Relaxed crystal structures

FeAsS (P21/c), relaxed in r2SCANh:
{"group": "P2_1/c", "cell": {"a": 5.668, "b": 5.639, "c": 5.686, "beta": 111.77}, "sites": [["Fe", "4e", 0.2121, 0.0087, 0.2029], ["As", "4e", 0.3519, 0.6292, 0.1287], ["S", "4e", 0.1527, 0.1281, 0.8211]]}

KAsS2 (P1), no spin, relaxed in r2SCAN:
{"group": "P1", "cell": {"a": 10.453, "b": 6.319, "c": 6.042, "alpha": 89.37, "beta": 141.73, "gamma": 77.8}, "sites": [["K", "1a", 0, 0.2341, 0], ["K", "1a", 0.9651, 0.7701, 0.4471], ["As", "1a", 0.4402, 0.5501, 0.6259], ["As", "1a", 0.4513, 0.1512, 0.1389], ["S", "1a", 0.0852, 0.6974, 0.1122], ["S", "1a", 0.1009, 0.2281, 0.6389], ["S", "1a", 0.5072, 0.4794, 0.0962], ["S", "1a", 0.536, 0.1771, 0.6302]]}

K3AsS3 (P213), relaxed in r2SCAN:
{"group": "P2_13", "cell": {"a": 9.391}, "sites": [["K", "4a", 0.0758, 0.0758, 0.0758], ["K", "4a", 0.3107, 0.3107, 0.3107], ["K", "4a", 0.8143, 0.8143, 0.8143], ["As", "4a", 0.5232, 0.5232, 0.5232], ["S", "12b", 0.006, 0.2066, 0.4049]]}

Na2AsS3 (C2/m), relaxed in r2SCAN:
{"group": "C2/m", "cell": {"a": 6.793, "b": 11.393, "c": 7.677, "beta": 106.3}, "sites": [["Na", "4g", 0, 0.1623, 0], ["Na", "4h", 0, 0.3135, 0.5], ["As", "4i", 0.4427, 0, 0.8316], ["S", "4i", 0.283, 0, 0.2569], ["S", "8j", 0.2309, 0.3404, 0.237]]}

Bi3AsS6 (P21/m), relaxed in r2SCAN:
{"group": "P2_1/m", "cell": {"a": 11.972, "b": 3.899, "c": 12.053, "beta": 107.92}, "sites": [["Bi", "2e", 0.0457, 0.25, 0.3379], ["Bi", "2e", 0.4337, 0.25, 0.8518], ["Bi", "2e", 0.6524, 0.25, 0.5645], ["As", "2e", 0.8101, 0.25, 0.0488], ["S", "2e", 0.0598, 0.25, 0.8935], ["S", "2e", 0.2338, 0.25, 0.2732], ["S", "2e", 0.3958, 0.25, 0.0621], ["S", "2e", 0.4419, 0.25, 0.6111], ["S", "2e", 0.7497, 0.25, 0.2072], ["S", "2e", 0.874, 0.25, 0.5102]]}

Rb3AsS4 (Pnma), relaxed in r2SCAN:
{"group": "Pnma", "cell": {"a": 9.446, "b": 11.086, "c": 9.58}, "sites": [["Rb", "8d", 0.0479, 0.9577, 0.2028], ["Rb", "4c", 0.1468, 0.25, 0.4152], ["As", "4c", 0.2236, 0.25, 0.9795], ["S", "8d", 0.336, 0.0876, 0.0406], ["S", "4c", 0.0145, 0.25, 0.077], ["S", "4c", 0.2006, 0.25, 0.7538]]}
